Relaxed surfaces of NbTaC2 (P63/mmc)

Miller indices refer to the conventional cell with roughly a = 3.1 Å, c = 20.8 Å. A slab's termination, or an adsorbate's site, needn't be the most stable one. Unless it was free, the lattice is the bulk crystal's, which may come from another functional.

A (10-10) slab (32 C, 16 Nb and 16 Ta atoms), relaxed in r2SCAN:
64
Lattice="3.1453 0 0 0 20.8642 0 0 0 30.3353" pbc="T T F"
Nb 0 5.216 7.797
C 1.573 3.817 8.406
C 1.573 6.615 8.406
Ta 0 2.654 9.435
Ta 0 7.778 9.435
C 1.573 1.299 10.168
C 1.573 9.133 10.168
Nb 1.573 5.216 10.257
C 0 3.838 11.12
C 0 6.594 11.12
Nb 0 0.092 11.205
Nb 0 10.34 11.205
C 1.573 11.752 11.938
C 1.573 19.545 11.938
Ta 1.573 2.587 12.087
Ta 1.573 7.845 12.087
C 0 1.321 12.904
C 0 9.111 12.904
Nb 0 5.216 13.007
Ta 0 12.92 12.971
Ta 0 18.376 12.971
C 1.573 14.257 13.71
C 1.573 17.039 13.71
Nb 1.573 0.07 13.825
Nb 1.573 10.363 13.825
C 1.573 3.875 13.888
C 1.573 6.557 13.888
Nb 0 15.648 14.544
Ta 0 2.591 14.689
Ta 0 7.841 14.689
C 0 11.767 14.657
C 0 19.53 14.657
Ta 1.573 13.023 15.646
Ta 1.573 18.273 15.646
C 1.573 1.335 15.678
C 1.573 9.097 15.678
Nb 1.573 5.216 15.792
C 0 14.307 16.447
C 0 16.989 16.447
Nb 0 10.502 16.51
Nb 0 20.795 16.51
C 0 3.825 16.625
C 0 6.607 16.625
Nb 1.573 15.648 17.329
Ta 1.573 2.488 17.365
Ta 1.573 7.944 17.365
C 1.573 11.753 17.431
C 1.573 19.543 17.431
Ta 0 13.019 18.248
Ta 0 18.277 18.248
C 0 1.319 18.397
C 0 9.113 18.397
Nb 1.573 10.524 19.131
Nb 1.573 20.772 19.131
C 1.573 14.27 19.216
C 1.573 17.026 19.216
Nb 0 15.648 20.078
C 0 11.731 20.167
C 0 19.565 20.167
Ta 1.573 13.087 20.9
Ta 1.573 18.21 20.9
C 0 14.249 21.929
C 0 17.047 21.929
Nb 1.573 15.648 22.538

A (10-12) slab (32 C, 16 Nb and 16 Ta atoms), relaxed in r2SCAN:
64
Lattice="3.1453 0 0 0 21.5637 0 0 0 30.0254" pbc="T T F"
C 0 6.072 7.784
Ta 1.573 7.078 8.756
Nb 0 4.51 9.066
C 1.573 2.928 9.365
C 0 8.262 9.879
Ta 0 1.617 10.102
C 1.573 5.594 10.195
C 1.573 0.095 10.514
Nb 1.573 9.208 11.14
Nb 0 20.218 11.202
Ta 0 6.539 11.393
Nb 1.573 3.871 11.602
C 1.573 18.66 11.557
C 0 2.314 12.055
C 0 10.418 12.165
Ta 0 17.285 12.272
C 1.573 7.637 12.497
Ta 1.573 0.883 12.687
C 1.573 15.712 12.66
C 0 4.937 12.839
C 0 20.985 13.132
Nb 0 14.376 13.323
Ta 1.573 11.371 13.36
Nb 1.573 19.552 13.74
Nb 0 8.646 13.757
Ta 1.573 5.942 14.035
Nb 0 3.235 14.218
C 0 17.987 14.18
C 0 12.454 14.544
C 1.573 1.661 14.728
C 1.573 9.824 14.795
Ta 1.573 16.558 14.85
Ta 0 0.188 15.175
C 0 6.922 15.231
C 0 15.085 15.297
C 1.573 4.293 15.482
Nb 1.573 13.512 15.807
C 1.573 20.324 15.845
Ta 0 10.805 15.99
Nb 1.573 8.1 16.269
Nb 0 18.759 16.285
Nb 1.573 2.37 16.702
Ta 0 5.375 16.666
C 1.573 17.326 16.894
C 1.573 11.81 17.187
Ta 0 15.864 17.339
C 0 1.035 17.366
C 0 9.11 17.528
Ta 1.573 21.026 17.754
C 1.573 6.328 17.861
C 1.573 14.433 17.97
Nb 0 12.875 18.423
C 0 19.65 18.468
Ta 1.573 10.208 18.632
Nb 1.573 18.092 18.823
Nb 0 7.538 18.886
C 0 16.651 19.511
C 0 11.152 19.83
Ta 1.573 15.13 19.923
C 1.573 8.485 20.146
C 0 13.819 20.66
Nb 1.573 12.237 20.959
Ta 0 9.669 21.269
C 1.573 10.675 22.241

A (10-11) slab (32 C, 16 Nb and 16 Ta atoms), relaxed in r2SCAN with the first 41 atoms held:
64
Lattice="3.1453 0 0 1.5726 21.0413 0 0 0 30.4793" pbc="T T F"
Nb 3.145 9.639 11.727
Ta 1.573 17.524 11.84
C 3.145 0.382 12.349
Ta 1.573 6.945 12.29
C 3.145 16.161 12.578
C 1.573 10.843 12.799
Nb 3.145 4.232 12.852
Nb 3.145 19.983 13.077
Nb 1.573 14.694 13.302
C 3.145 8.082 13.355
C 1.573 2.765 13.576
C 1.573 18.544 13.805
C 1.573 5.464 13.928
Ta 3.145 11.981 13.864
Ta 3.145 1.402 14.314
Nb 1.573 9.286 14.427
Ta 3.145 17.171 14.541
C 1.573 13.109 14.926
Ta 3.145 6.592 14.991
C 1.573 0.029 15.05
C 1.573 15.808 15.279
C 3.145 10.491 15.5
Nb 1.573 3.879 15.553
Nb 1.573 19.631 15.778
Nb 3.145 14.341 16.003
C 1.573 7.73 16.056
C 3.145 2.412 16.277
C 3.145 18.191 16.506
C 3.145 5.111 16.629
Ta 1.573 11.628 16.565
Ta 1.573 1.049 17.015
Nb 3.145 8.934 17.128
Ta 1.573 16.819 17.242
C 3.145 12.756 17.627
Ta 1.573 6.239 17.692
C 1.573 20.718 17.751
C 3.145 15.456 17.98
C 1.573 10.138 18.201
Nb 3.145 19.278 18.479
Nb 1.573 13.989 18.704
C 3.145 7.377 18.756
Nb 3.145 4.879 7.741
C 1.573 3.407 8.17
C 1.573 6.205 8.515
Ta 3.145 2.115 9.05
C 1.573 0.672 9.623
Ta 3.145 7.25 9.679
Nb 1.573 4.583 10.166
Nb 1.573 20.371 10.501
C 1.573 8.522 10.582
C 3.145 3.084 10.856
C 3.145 18.84 11.011
C 3.145 5.845 11.191
Ta 1.573 1.715 11.676
Ta 3.145 11.287 19.209
C 1.573 17.892 19.277
Nb 1.573 8.682 19.723
Ta 3.145 16.403 19.855
C 1.573 12.416 20.282
C 1.573 15.182 20.77
C 3.145 9.761 20.891
Nb 3.145 13.638 21.276
Ta 1.573 11.1 21.868
C 3.145 12.206 22.717

A (10-13) slab (40 C, 20 Nb and 20 Ta atoms), relaxed in r2SCAN with the first 41 atoms held:
80
Lattice="3.1453 0 0 1.5726 22.4074 0 0 0 30.3931" pbc="T T F"
Ta 1.573 0.102 11.917
C 1.573 21 12.301
C 3.145 4.137 12.523
C 1.573 6.817 12.597
C 3.145 9.63 12.724
Nb 3.145 19.427 12.66
C 1.573 12.31 12.798
C 1.573 17.855 13.02
Ta 3.145 16.345 13.403
Nb 3.145 2.208 13.717
Ta 1.573 4.976 13.826
C 1.573 14.844 13.791
Nb 3.145 7.727 13.928
Ta 1.573 10.478 14.031
C 1.573 0.61 14.066
Nb 3.145 13.246 14.14
Ta 1.573 21.516 14.453
C 3.145 20.006 14.837
C 1.573 3.144 15.059
C 3.145 5.823 15.133
Nb 1.573 18.434 15.197
C 1.573 8.637 15.26
C 3.145 11.317 15.334
C 3.145 16.862 15.556
Ta 1.573 15.352 15.94
Nb 1.573 1.215 16.253
C 3.145 13.851 16.327
Ta 3.145 3.983 16.362
Nb 1.573 6.734 16.465
Ta 3.145 9.485 16.567
C 1.573 22.024 16.602
Nb 1.573 12.253 16.676
Ta 3.145 20.523 16.99
C 1.573 19.013 17.374
C 3.145 2.151 17.595
C 1.573 4.83 17.669
Nb 3.145 17.441 17.733
C 3.145 7.644 17.796
C 1.573 10.323 17.871
C 1.573 15.868 18.092
Ta 3.145 14.359 18.476
C 3.145 5.843 7.652
Ta 1.573 6.737 8.638
Nb 3.145 4.139 8.79
C 1.573 2.524 8.917
Nb 3.145 9.626 9.084
Ta 3.145 1.126 9.472
C 3.145 21.952 9.735
C 1.573 5.097 10.008
C 3.145 7.814 10.017
C 1.573 10.621 10.112
Nb 1.573 20.406 10.253
C 3.145 18.836 10.413
Ta 1.573 17.373 10.992
Nb 1.573 3.183 11.238
C 3.145 15.749 11.182
Ta 3.145 6.002 11.279
Nb 1.573 8.663 11.428
C 3.145 1.586 11.496
Ta 3.145 11.383 11.524
Nb 1.573 14.361 11.721
Nb 3.145 0.107 18.66
Ta 1.573 3.075 18.918
C 1.573 12.871 18.912
Ta 1.573 8.525 19.049
Nb 3.145 5.696 19.226
Nb 3.145 11.262 19.187
C 3.145 21.123 19.203
Ta 1.573 19.499 19.402
C 3.145 3.856 20.033
C 3.145 18.04 19.976
Nb 1.573 16.464 20.137
C 1.573 6.704 20.382
C 3.145 9.386 20.368
C 3.145 14.923 20.664
Ta 1.573 13.361 20.929
C 3.145 11.952 21.501
Ta 3.145 7.762 21.638
Nb 1.573 10.35 21.617
C 1.573 8.633 22.703
